Relaxed surfaces of Ag2HgGeTe2Se2 (C2)

Miller indices refer to the conventional cell with roughly a = 13.8 Å, b = 6.3 Å, c = 6.2 Å, beta = 115.9°. A slab's termination, or an adsorbate's site, needn't be the most stable one. Unless it was free, the lattice is the bulk crystal's, which may come from another functional.

A (100) slab with N added as an adsorbate (Ag4Ge2Hg2NSe4Te4, net moment 1 μB), relaxed in RPBE with the first 11 atoms held:
17
Lattice="6.3262 0 0 0 6.3326 0 0 0 27.0439" pbc="T T F"
Ag 0.114 6.219 7.143
Te 4.394 1.543 7.408
Se 2.009 4.664 7.651
Hg 0.015 3.041 8.996
Ge 3.175 6.199 9.152
Se 4.724 4.953 10.567
Te 1.682 1.403 10.766
Ag 3.307 3.286 12.085
Ag 6.07 0.12 12.459
Te 1.37 4.569 13.777
Se 4.653 1.787 13.976
Hg 2.89 0.051 15.442
Ge 6.239 3.027 15.446
N 6.031 4.424 16.667
Se 1.028 1.468 16.925
Ag 2.535 3.412 17.481
Te 4.478 5.206 17.657

A (100) slab with N added as an adsorbate (Ag4Ge2Hg2NSe4Te4, net moment 1 μB), relaxed in RPBE with the first 11 atoms held:
17
Lattice="6.3262 0 0 0 6.3326 0 0 0 27.0439" pbc="T T F"
Ag 0.114 6.219 7.143
Te 4.394 1.543 7.408
Se 2.009 4.664 7.651
Hg 0.015 3.041 8.996
Ge 3.175 6.199 9.152
Se 4.724 4.953 10.567
Te 1.682 1.403 10.766
Ag 3.307 3.286 12.085
Ag 6.07 0.12 12.459
Te 1.37 4.569 13.777
Se 4.653 1.787 13.976
Ge 6.079 3.139 15.329
Hg 2.161 0.011 15.858
N 4.823 4.077 16.314
Ag 3.045 3.087 16.807
Te 4.759 5.957 16.941
Se 0.886 2.008 17.192

A (100) slab with N added as an adsorbate (Ag4Ge2Hg2NSe4Te4, net moment 1 μB), relaxed in RPBE with the first 11 atoms held:
17
Lattice="6.3262 0 0 0 6.3326 0 0 0 27.0439" pbc="T T F"
Ag 0.114 6.219 7.143
Te 4.394 1.543 7.408
Se 2.009 4.664 7.651
Hg 0.015 3.041 8.996
Ge 3.175 6.199 9.152
Se 4.724 4.953 10.567
Te 1.682 1.403 10.766
Ag 3.307 3.286 12.085
Ag 6.07 0.12 12.459
Te 1.37 4.569 13.777
Se 4.653 1.787 13.976
Ge 6.191 3.096 15.369
Hg 3.749 6.28 15.771
Se 1.157 0.328 16.317
N 1.006 2.125 16.496
Ag 2.769 3.158 17.095
Te 5.049 4.411 17.423

A (100) slab with N added as an adsorbate (Ag4Ge2Hg2NSe4Te4, net moment 0.3 μB), relaxed in RPBE with the first 11 atoms held:
17
Lattice="6.3262 0 0 0 6.3326 0 0 0 27.0439" pbc="T T F"
Ag 0.114 6.219 7.143
Te 4.394 1.543 7.408
Se 2.009 4.664 7.651
Hg 0.015 3.041 8.996
Ge 3.175 6.199 9.152
Se 4.724 4.953 10.567
Te 1.682 1.403 10.766
Ag 3.307 3.286 12.085
Ag 6.07 0.12 12.459
Te 1.37 4.569 13.777
Se 4.653 1.787 13.976
Ge 0.023 2.981 15.339
Hg 3.785 0.267 15.841
Se 1.188 1.529 16.855
Ag 2.481 3.653 17.268
N 3.792 5.338 17.542
Te 5.354 4.045 17.64
